Relaxed structures from a DFT study of RuF4 adsorbed on Al-terminated RuAl(100) precovered with 9.3 Al per nm²

They can include metastable forms and reference structures, such as a clean host or a free molecule. Learned potentials proposed many of the starting structures, and made any amorphous part.

A slab (Al58F4Ru37), relaxed in rev-vdW-DF2 with the first 48 atoms held:
99
Lattice="10.7907 0 0 -4.1503 9.9606 0 0 0 25" pbc="T T F"
Al 0 0 6
Al 4.15 0.83 6
Al 8.3 1.66 6
Al 1.66 2.49 6
Al 5.81 3.32 6
Al -0.83 4.15 6
Al 3.32 4.98 6
Al 7.471 5.81 6
Al 0.83 6.64 6
Al 4.98 7.471 6
Al -1.66 8.3 6
Al 2.49 9.131 6
Ru 2.075 0.415 7.496
Ru 6.225 1.245 7.496
Ru -0.415 2.075 7.496
Ru 3.735 2.905 7.496
Ru 7.886 3.735 7.496
Ru 1.245 4.565 7.496
Ru 5.395 5.395 7.496
Ru -1.245 6.225 7.496
Ru 2.905 7.056 7.496
Ru 7.055 7.886 7.496
Ru 0.415 8.716 7.496
Ru 4.565 9.546 7.496
Al 0 0 8.993
Al 4.15 0.83 8.993
Al 8.3 1.66 8.993
Al 1.66 2.49 8.993
Al 5.81 3.32 8.993
Al -0.83 4.15 8.993
Al 3.32 4.98 8.993
Al 7.471 5.81 8.993
Al 0.83 6.64 8.993
Al 4.98 7.471 8.993
Al -1.66 8.3 8.993
Al 2.49 9.131 8.993
Ru 2.075 0.415 10.489
Ru 6.225 1.245 10.489
Ru -0.415 2.075 10.489
Ru 3.735 2.905 10.489
Ru 7.886 3.735 10.489
Ru 1.245 4.565 10.489
Ru 5.395 5.395 10.489
Ru -1.245 6.225 10.489
Ru 2.905 7.056 10.489
Ru 7.055 7.886 10.489
Ru 0.415 8.716 10.489
Ru 4.565 9.546 10.489
Al -0.832 4.122 11.948
Al 3.324 4.967 11.95
Al 7.471 5.81 11.948
Al 0.827 6.654 11.95
Al 4.983 7.498 11.948
Al 4.15 0.83 12.024
Al 8.27 1.671 11.986
Al 1.679 2.457 11.984
Al 5.817 3.295 11.993
Al -1.666 8.326 11.993
Al 2.471 9.164 11.983
Al -4.119 9.949 11.986
Ru -0.381 2.047 13.461
Ru 3.738 2.871 13.498
Ru 7.878 3.716 13.523
Ru 1.261 4.563 13.469
Ru 5.384 5.454 13.46
Ru -1.234 6.167 13.46
Ru 2.89 7.059 13.468
Ru 7.063 7.905 13.523
Ru 0.413 8.75 13.498
Ru 4.532 9.573 13.461
Ru 2.074 0.412 13.844
Ru 6.227 1.248 13.841
Al 7.471 5.81 14.741
Al 5.728 3.488 14.815
Al -0.784 4.071 14.78
Al 3.331 4.973 14.766
Al 0.819 6.649 14.767
Al 4.935 7.55 14.78
Al -1.577 8.132 14.816
Al 8.46 1.67 14.895
Al 1.649 2.59 14.905
Al 2.502 9.032 14.905
Al 6.481 9.949 14.895
Al 4.151 0.832 15.145
Al 1.944 0.08 16.544
Al 6.359 1.58 16.545
Al 7.866 3.776 16.579
Al 1.259 4.654 16.641
Al 5.407 5.586 16.6
Al -1.257 6.035 16.601
Al 2.892 6.971 16.641
Al 7.076 7.845 16.581
Al 3.733 3.201 16.97
Al 0.419 8.428 16.97
Ru 4.15 0.834 17.715
F 6.24 0.641 18.045
F 2.059 1.027 18.038
F 3.884 3.557 18.639
F 0.26 8.041 18.631

A slab (Al58F4Ru37), relaxed in rev-vdW-DF2 with the first 48 atoms held:
99
Lattice="10.7907 0 0 -4.1503 9.9606 0 0 0 25" pbc="T T F"
Al 0 0 6
Al 4.15 0.83 6
Al 8.3 1.66 6
Al 1.66 2.49 6
Al 5.81 3.32 6
Al -0.83 4.15 6
Al 3.32 4.98 6
Al 7.471 5.81 6
Al 0.83 6.64 6
Al 4.98 7.471 6
Al -1.66 8.3 6
Al 2.49 9.131 6
Ru 2.075 0.415 7.496
Ru 6.225 1.245 7.496
Ru -0.415 2.075 7.496
Ru 3.735 2.905 7.496
Ru 7.886 3.735 7.496
Ru 1.245 4.565 7.496
Ru 5.395 5.395 7.496
Ru -1.245 6.225 7.496
Ru 2.905 7.056 7.496
Ru 7.055 7.886 7.496
Ru 0.415 8.716 7.496
Ru 4.565 9.546 7.496
Al 0 0 8.993
Al 4.15 0.83 8.993
Al 8.3 1.66 8.993
Al 1.66 2.49 8.993
Al 5.81 3.32 8.993
Al -0.83 4.15 8.993
Al 3.32 4.98 8.993
Al 7.471 5.81 8.993
Al 0.83 6.64 8.993
Al 4.98 7.471 8.993
Al -1.66 8.3 8.993
Al 2.49 9.131 8.993
Ru 2.075 0.415 10.489
Ru 6.225 1.245 10.489
Ru -0.415 2.075 10.489
Ru 3.735 2.905 10.489
Ru 7.886 3.735 10.489
Ru 1.245 4.565 10.489
Ru 5.395 5.395 10.489
Ru -1.245 6.225 10.489
Ru 2.905 7.056 10.489
Ru 7.055 7.886 10.489
Ru 0.415 8.716 10.489
Ru 4.565 9.546 10.489
Al 1.666 2.48 11.947
Al 3.327 4.967 11.941
Al 0.822 6.643 11.948
Al 6.639 9.95 11.946
Al 4.185 0.835 11.998
Al 8.246 1.687 12.023
Al 5.838 3.29 12.046
Al -0.87 4.146 11.981
Al 7.48 5.791 11.987
Al 4.997 7.486 11.951
Al -1.654 8.294 11.962
Al 2.483 9.179 11.99
Ru 2.933 7.048 13.431
Ru 2.047 0.414 13.485
Ru -0.423 2.06 13.452
Ru 3.721 2.911 13.499
Ru 1.255 4.54 13.451
Ru 5.38 5.417 13.478
Ru -1.236 6.204 13.52
Ru 7.048 7.907 13.512
Ru 0.442 8.721 13.517
Ru 4.571 9.569 13.485
Ru 7.858 3.732 13.684
Ru 6.23 1.276 13.872
Al 0.881 6.611 14.727
Al 10.765 0.027 14.843
Al 4.034 0.833 14.82
Al 1.614 2.479 14.832
Al -0.761 4.088 14.824
Al 3.299 4.999 14.792
Al 7.431 5.86 14.808
Al 4.967 7.504 14.839
Al -1.632 8.291 14.752
Al 2.577 9.03 14.834
Al 8.456 1.631 15.006
Al 5.603 3.521 15.097
Al 2.08 0.274 16.61
Al 6.192 1.429 16.588
Al 1.241 4.619 16.606
Al 7.196 7.92 16.569
Al 7.78 3.666 16.72
Al -1.111 6.228 16.679
Al 2.841 6.998 16.65
Al 0.455 8.568 16.688
Al 3.309 2.731 16.985
Al 5.417 5.877 17.026
Ru 5.55 3.504 17.638
F 1.432 9.95 17.599
F -1.987 4.884 17.707
F 3.548 2.852 18.716
F 5.406 5.636 18.755

A slab (Al58F4Ru37), relaxed in rev-vdW-DF2 with the first 48 atoms held:
99
Lattice="10.7907 0 0 -4.1503 9.9606 0 0 0 25" pbc="T T F"
Al 0 0 6
Al 4.15 0.83 6
Al 8.3 1.66 6
Al 1.66 2.49 6
Al 5.81 3.32 6
Al -0.83 4.15 6
Al 3.32 4.98 6
Al 7.471 5.81 6
Al 0.83 6.64 6
Al 4.98 7.471 6
Al -1.66 8.3 6
Al 2.49 9.131 6
Ru 2.075 0.415 7.496
Ru 6.225 1.245 7.496
Ru -0.415 2.075 7.496
Ru 3.735 2.905 7.496
Ru 7.886 3.735 7.496
Ru 1.245 4.565 7.496
Ru 5.395 5.395 7.496
Ru -1.245 6.225 7.496
Ru 2.905 7.056 7.496
Ru 7.055 7.886 7.496
Ru 0.415 8.716 7.496
Ru 4.565 9.546 7.496
Al 0 0 8.993
Al 4.15 0.83 8.993
Al 8.3 1.66 8.993
Al 1.66 2.49 8.993
Al 5.81 3.32 8.993
Al -0.83 4.15 8.993
Al 3.32 4.98 8.993
Al 7.471 5.81 8.993
Al 0.83 6.64 8.993
Al 4.98 7.471 8.993
Al -1.66 8.3 8.993
Al 2.49 9.131 8.993
Ru 2.075 0.415 10.489
Ru 6.225 1.245 10.489
Ru -0.415 2.075 10.489
Ru 3.735 2.905 10.489
Ru 7.886 3.735 10.489
Ru 1.245 4.565 10.489
Ru 5.395 5.395 10.489
Ru -1.245 6.225 10.489
Ru 2.905 7.056 10.489
Ru 7.055 7.886 10.489
Ru 0.415 8.716 10.489
Ru 4.565 9.546 10.489
Al 4.987 7.44 11.946
Al 2.474 9.127 11.947
Al 0.024 0.024 11.961
Al 4.144 0.827 11.96
Al 8.295 1.708 11.985
Al 1.639 2.487 11.972
Al 5.837 3.338 12.003
Al -0.865 4.133 12.004
Al 3.322 4.981 11.964
Al 7.479 5.777 12
Al 0.831 6.641 11.968
Al -1.65 8.301 11.965
Ru 4.584 9.523 13.38
Ru 2.056 0.423 13.524
Ru 6.224 1.259 13.492
Ru -0.433 2.098 13.538
Ru 3.699 2.91 13.499
Ru 1.208 4.554 13.505
Ru 5.423 5.419 13.535
Ru -1.24 6.193 13.501
Ru 2.913 7.041 13.515
Ru 7.06 7.894 13.495
Ru 0.441 8.722 13.52
Ru 7.935 3.699 13.95
Al -1.641 8.289 14.744
Al 10.747 0.014 14.84
Al 4.147 0.845 14.765
Al 8.331 1.411 14.824
Al 5.693 3.335 14.842
Al 3.311 4.968 14.764
Al 0.82 6.639 14.811
Al 4.983 7.559 14.818
Al 2.573 9.139 14.78
Al 1.605 2.492 14.866
Al 7.493 5.9 14.899
Al -0.722 4.25 15.127
Al 6.131 1.195 16.631
Al 3.706 2.875 16.648
Al 7.85 3.221 16.616
Al 2.893 7.053 16.601
Al 7.102 7.945 16.64
Al 0.567 8.805 16.568
Al 2.108 0.311 16.674
Al 5.261 5.593 16.678
Al 1.517 4.637 16.796
Al -1.127 6.737 16.896
F 9.342 2.521 17.465
F 7.789 4.445 17.903
Ru -0.887 4.484 17.89
F 1.126 4.334 18.5
F -0.792 6.445 18.645
